Relaxed structures from a DFT study of the reaction C3H8(g) → CH(CH3)2* + H* (dissociative adsorption) at two neighbouring atoms of a step's edge (bare C and bare C) on otherwise H-covered 4H-SiC(0001) with bilayer steps

They can include metastable forms and reference structures, such as a clean host or a free molecule. Learned potentials proposed many of the starting structures, and made any amorphous part.

A slab (C83H70Si80, net moment 2 μB), relaxed in r2SCAN+rVV10 with the first 96 atoms held:
233
Lattice="12.2996 0 0 0 21.3035 0 0 0 22.5" pbc="T T F"
H 0 1.775 6
H 3.075 1.775 6
H 6.15 1.775 6
H 9.225 1.775 6
H 1.537 4.438 6
H 4.612 4.438 6
H 7.687 4.438 6
H 10.762 4.438 6
H 0 7.101 6
H 3.075 7.101 6
H 6.15 7.101 6
H 9.225 7.101 6
H 1.537 9.764 6
H 4.612 9.764 6
H 7.687 9.764 6
H 10.762 9.764 6
H 0 12.427 6
H 3.075 12.427 6
H 6.15 12.427 6
H 9.225 12.427 6
H 1.537 15.09 6
H 4.612 15.09 6
H 7.687 15.09 6
H 10.762 15.09 6
H 0 17.753 6
H 3.075 17.753 6
H 6.15 17.753 6
H 9.225 17.753 6
H 1.537 20.416 6
H 4.612 20.416 6
H 7.687 20.416 6
H 10.762 20.416 6
C 0 1.775 7.08
C 3.075 1.775 7.08
C 6.15 1.775 7.08
C 9.225 1.775 7.08
C 1.537 4.438 7.08
C 4.612 4.438 7.08
C 7.687 4.438 7.08
C 10.762 4.438 7.08
C 0 7.101 7.08
C 3.075 7.101 7.08
C 6.15 7.101 7.08
C 9.225 7.101 7.08
C 1.537 9.764 7.08
C 4.612 9.764 7.08
C 7.687 9.764 7.08
C 10.762 9.764 7.08
C 0 12.427 7.08
C 3.075 12.427 7.08
C 6.15 12.427 7.08
C 9.225 12.427 7.08
C 1.537 15.09 7.08
C 4.612 15.09 7.08
C 7.687 15.09 7.08
C 10.762 15.09 7.08
C 0 17.753 7.08
C 3.075 17.753 7.08
C 6.15 17.753 7.08
C 9.225 17.753 7.08
C 1.537 20.416 7.08
C 4.612 20.416 7.08
C 7.687 20.416 7.08
C 10.762 20.416 7.08
Si 0 0 7.707
Si 3.075 0 7.707
Si 6.15 0 7.707
Si 9.225 0 7.707
Si 1.537 2.663 7.707
Si 4.612 2.663 7.707
Si 7.687 2.663 7.707
Si 10.762 2.663 7.707
Si 0 5.326 7.707
Si 3.075 5.326 7.707
Si 6.15 5.326 7.707
Si 9.225 5.326 7.707
Si 1.537 7.989 7.707
Si 4.612 7.989 7.707
Si 7.687 7.989 7.707
Si 10.762 7.989 7.707
Si 0 10.652 7.707
Si 3.075 10.652 7.707
Si 6.15 10.652 7.707
Si 9.225 10.652 7.707
Si 1.537 13.315 7.707
Si 4.612 13.315 7.707
Si 7.687 13.315 7.707
Si 10.762 13.315 7.707
Si 0 15.978 7.707
Si 3.075 15.978 7.707
Si 6.15 15.978 7.707
Si 9.225 15.978 7.707
Si 1.537 18.641 7.707
Si 4.612 18.641 7.707
Si 7.687 18.641 7.707
Si 10.762 18.641 7.707
C 0 0.006 9.546
C 3.075 0.006 9.546
C 6.15 0.007 9.546
C 9.225 0.007 9.546
C 1.537 2.649 9.578
C 10.762 2.65 9.578
C 4.612 2.65 9.579
C 7.687 2.651 9.579
C 0 5.298 9.602
C 3.074 5.297 9.602
C 6.15 5.299 9.604
C 9.225 5.298 9.603
C 1.537 7.969 9.604
C 4.612 7.963 9.6
C 7.687 7.963 9.6
C 10.762 7.969 9.604
C 0 10.645 9.609
C 3.073 10.646 9.607
C 6.15 10.647 9.604
C 9.226 10.646 9.607
C 1.539 13.32 9.597
C 4.614 13.32 9.597
C 7.688 13.32 9.595
C 10.762 13.32 9.597
C 0 15.994 9.6
C 3.075 15.995 9.599
C 6.15 15.995 9.599
C 9.225 15.994 9.6
C 1.538 18.677 9.649
C 4.613 18.677 9.65
C 7.687 18.677 9.649
C 10.762 18.677 9.649
Si 0 1.756 10.172
Si 3.075 1.756 10.172
Si 6.15 1.757 10.172
Si 9.225 1.757 10.172
Si 1.537 4.4 10.23
Si 4.612 4.401 10.232
Si 7.688 4.402 10.232
Si 10.762 4.401 10.231
Si 0 7.067 10.235
Si 3.073 7.067 10.237
Si 6.15 7.068 10.241
Si 9.226 7.068 10.238
Si 1.537 9.746 10.245
Si 10.762 9.746 10.244
Si 4.612 9.754 10.232
Si 7.687 9.754 10.232
Si 0 12.43 10.207
Si 3.078 12.428 10.212
Si 6.151 12.428 10.214
Si 9.223 12.428 10.211
Si 1.538 15.1 10.214
Si 4.612 15.101 10.214
Si 7.687 15.1 10.214
Si 10.762 15.1 10.214
Si 0 17.771 10.244
Si 3.075 17.771 10.244
Si 6.15 17.771 10.245
Si 9.225 17.771 10.245
Si 1.538 20.496 10.257
Si 4.613 20.497 10.257
Si 7.687 20.497 10.257
Si 10.762 20.496 10.257
H 3.083 12.449 11.705
H 6.159 12.441 11.703
H 9.218 12.45 11.703
H 0 12.463 11.699
H 1.54 15.093 11.705
H 4.61 15.1 11.703
H 7.685 15.093 11.705
H 10.762 15.093 11.705
H 0 17.736 11.736
H 3.075 17.734 11.736
H 6.15 17.734 11.736
H 9.225 17.736 11.736
C 0 1.585 12.048
C 3.075 1.587 12.048
C 6.15 1.589 12.048
C 9.225 1.587 12.048
C 1.536 4.291 12.118
C 4.611 4.294 12.12
C 7.689 4.294 12.12
C 10.763 4.292 12.118
C 0 6.993 12.122
C 3.067 6.986 12.125
C 6.15 6.984 12.134
C 9.232 6.989 12.128
C 4.606 9.502 12.062
C 7.69 9.506 12.063
C 1.532 9.643 12.121
C 10.767 9.643 12.121
Si 1.538 0.518 12.346
Si 4.613 0.519 12.347
Si 7.687 0.52 12.347
Si 10.762 0.518 12.346
H 1.529 10.658 12.543
H 10.772 10.658 12.542
Si 0 3.36 12.72
Si 3.074 3.362 12.72
Si 6.15 3.364 12.721
Si 9.226 3.362 12.72
Si 1.531 6.081 12.738
Si 4.606 6.085 12.743
Si 7.693 6.085 12.744
Si 10.768 6.082 12.739
Si -0.001 8.771 12.752
Si 3.06 8.776 12.76
Si 6.149 8.792 12.773
Si 9.237 8.781 12.761
H 5.086 11.569 13.606
H 5.773 13.973 13.738
H 1.538 21.2 13.698
H 4.613 21.203 13.698
H 7.687 21.204 13.699
H 10.762 21.201 13.698
H 4.054 13.797 14.094
H 0 3.348 14.21
H 3.073 3.35 14.211
H 6.15 3.352 14.211
H 9.226 3.35 14.211
H 1.529 6.089 14.229
H 4.601 6.091 14.234
H 7.696 6.089 14.235
H 10.772 6.088 14.23
H -0.001 8.771 14.242
H 3.072 8.77 14.248
H 6.147 8.801 14.261
H 9.22 8.79 14.25
C 5.059 13.548 14.446
C 5.228 12.042 14.586
H 6.257 11.812 14.885
H 3.219 11.596 15.269
H 5.204 14.047 15.408
C 4.254 11.433 15.584
H 4.405 10.358 15.691
H 4.371 11.888 16.571

A slab (C83H70Si80, net moment 2 μB), relaxed in r2SCAN+rVV10 with the first 96 atoms held:
233
Lattice="12.2996 0 0 0 21.3035 0 0 0 22.5" pbc="T T F"
H 0 1.775 6
H 3.075 1.775 6
H 6.15 1.775 6
H 9.225 1.775 6
H 1.537 4.438 6
H 4.612 4.438 6
H 7.687 4.438 6
H 10.762 4.438 6
H 0 7.101 6
H 3.075 7.101 6
H 6.15 7.101 6
H 9.225 7.101 6
H 1.537 9.764 6
H 4.612 9.764 6
H 7.687 9.764 6
H 10.762 9.764 6
H 0 12.427 6
H 3.075 12.427 6
H 6.15 12.427 6
H 9.225 12.427 6
H 1.537 15.09 6
H 4.612 15.09 6
H 7.687 15.09 6
H 10.762 15.09 6
H 0 17.753 6
H 3.075 17.753 6
H 6.15 17.753 6
H 9.225 17.753 6
H 1.537 20.416 6
H 4.612 20.416 6
H 7.687 20.416 6
H 10.762 20.416 6
C 0 1.775 7.08
C 3.075 1.775 7.08
C 6.15 1.775 7.08
C 9.225 1.775 7.08
C 1.537 4.438 7.08
C 4.612 4.438 7.08
C 7.687 4.438 7.08
C 10.762 4.438 7.08
C 0 7.101 7.08
C 3.075 7.101 7.08
C 6.15 7.101 7.08
C 9.225 7.101 7.08
C 1.537 9.764 7.08
C 4.612 9.764 7.08
C 7.687 9.764 7.08
C 10.762 9.764 7.08
C 0 12.427 7.08
C 3.075 12.427 7.08
C 6.15 12.427 7.08
C 9.225 12.427 7.08
C 1.537 15.09 7.08
C 4.612 15.09 7.08
C 7.687 15.09 7.08
C 10.762 15.09 7.08
C 0 17.753 7.08
C 3.075 17.753 7.08
C 6.15 17.753 7.08
C 9.225 17.753 7.08
C 1.537 20.416 7.08
C 4.612 20.416 7.08
C 7.687 20.416 7.08
C 10.762 20.416 7.08
Si 0 0 7.707
Si 3.075 0 7.707
Si 6.15 0 7.707
Si 9.225 0 7.707
Si 1.537 2.663 7.707
Si 4.612 2.663 7.707
Si 7.687 2.663 7.707
Si 10.762 2.663 7.707
Si 0 5.326 7.707
Si 3.075 5.326 7.707
Si 6.15 5.326 7.707
Si 9.225 5.326 7.707
Si 1.537 7.989 7.707
Si 4.612 7.989 7.707
Si 7.687 7.989 7.707
Si 10.762 7.989 7.707
Si 0 10.652 7.707
Si 3.075 10.652 7.707
Si 6.15 10.652 7.707
Si 9.225 10.652 7.707
Si 1.537 13.315 7.707
Si 4.612 13.315 7.707
Si 7.687 13.315 7.707
Si 10.762 13.315 7.707
Si 0 15.978 7.707
Si 3.075 15.978 7.707
Si 6.15 15.978 7.707
Si 9.225 15.978 7.707
Si 1.537 18.641 7.707
Si 4.612 18.641 7.707
Si 7.687 18.641 7.707
Si 10.762 18.641 7.707
C 0 0.006 9.546
C 3.075 0.007 9.546
C 6.15 0.007 9.546
C 9.225 0.007 9.546
C 1.537 2.65 9.578
C 10.762 2.65 9.579
C 4.612 2.651 9.579
C 7.687 2.651 9.579
C 0 5.298 9.602
C 3.074 5.298 9.603
C 6.15 5.298 9.603
C 9.225 5.298 9.603
C 1.538 7.97 9.604
C 4.612 7.963 9.599
C 7.687 7.963 9.599
C 10.762 7.969 9.604
C 0 10.645 9.609
C 3.073 10.646 9.607
C 6.15 10.647 9.603
C 9.226 10.646 9.607
C 1.539 13.32 9.596
C 4.614 13.32 9.597
C 7.687 13.32 9.596
C 10.761 13.32 9.597
C 0 15.994 9.6
C 3.075 15.994 9.6
C 6.15 15.994 9.6
C 9.225 15.994 9.6
C 1.538 18.677 9.649
C 4.613 18.677 9.65
C 7.687 18.677 9.65
C 10.762 18.677 9.649
Si 0 1.756 10.172
Si 3.075 1.757 10.172
Si 6.15 1.757 10.172
Si 9.225 1.757 10.172
Si 1.537 4.401 10.231
Si 4.612 4.402 10.232
Si 7.688 4.402 10.232
Si 10.763 4.401 10.231
Si 0 7.067 10.235
Si 3.074 7.067 10.238
Si 6.15 7.068 10.241
Si 9.226 7.068 10.238
Si 1.537 9.746 10.245
Si 10.762 9.746 10.245
Si 4.612 9.754 10.231
Si 7.687 9.754 10.231
Si 0 12.43 10.207
Si 3.077 12.429 10.211
Si 6.151 12.427 10.214
Si 9.223 12.428 10.211
Si 1.538 15.1 10.215
Si 4.613 15.1 10.214
Si 7.687 15.099 10.214
Si 10.762 15.1 10.214
Si 0 17.771 10.245
Si 3.075 17.771 10.245
Si 6.15 17.771 10.245
Si 9.225 17.771 10.245
Si 1.538 20.496 10.257
Si 4.613 20.497 10.257
Si 7.687 20.497 10.257
Si 10.762 20.496 10.257
H 6.157 12.437 11.702
H 9.218 12.449 11.703
H 0.001 12.463 11.699
H 3.08 12.454 11.703
H 1.539 15.094 11.705
H 4.612 15.095 11.704
H 7.686 15.093 11.705
H 10.762 15.094 11.705
H 0 17.736 11.736
H 3.075 17.736 11.736
H 6.149 17.733 11.737
H 9.225 17.736 11.737
C 0 1.586 12.048
C 3.075 1.587 12.048
C 6.15 1.589 12.048
C 9.225 1.587 12.048
C 1.536 4.292 12.118
C 4.611 4.294 12.12
C 7.689 4.295 12.12
C 10.763 4.292 12.118
C 0 6.993 12.123
C 3.067 6.988 12.127
C 6.15 6.984 12.131
C 9.232 6.99 12.129
C 4.607 9.503 12.062
C 7.691 9.505 12.062
C 1.532 9.643 12.121
C 10.767 9.643 12.121
Si 1.538 0.518 12.347
Si 4.613 0.52 12.347
Si 7.687 0.52 12.347
Si 10.762 0.518 12.347
H 1.529 10.658 12.543
H 10.773 10.658 12.542
Si 0 3.36 12.72
Si 3.074 3.362 12.72
Si 6.15 3.365 12.721
Si 9.226 3.362 12.72
Si 1.531 6.082 12.739
Si 4.607 6.085 12.743
Si 7.693 6.086 12.743
Si 10.768 6.082 12.739
Si 0 8.771 12.752
Si 3.061 8.779 12.76
Si 6.149 8.791 12.772
Si 9.238 8.782 12.762
H 4.761 11.741 13.634
H 5.975 13.932 13.646
H 1.538 21.201 13.698
H 4.613 21.203 13.699
H 7.687 21.203 13.699
H 10.762 21.201 13.698
H 0 3.348 14.21
H 3.073 3.35 14.211
H 9.226 3.35 14.211
H 6.15 3.352 14.211
H 1.529 6.088 14.23
H 4.604 6.091 14.234
H 7.695 6.091 14.234
H 10.772 6.089 14.23
H 0 8.771 14.242
H 3.074 8.783 14.25
H 6.15 8.79 14.259
H 9.219 8.793 14.251
H 6.374 11.557 14.285
C 5.395 12.008 14.488
C 5.537 13.523 14.558
H 4.563 13.998 14.702
H 6.174 13.816 15.396
H 4.701 10.332 15.692
C 4.812 11.415 15.763
H 3.827 11.839 15.973
H 5.454 11.628 16.621
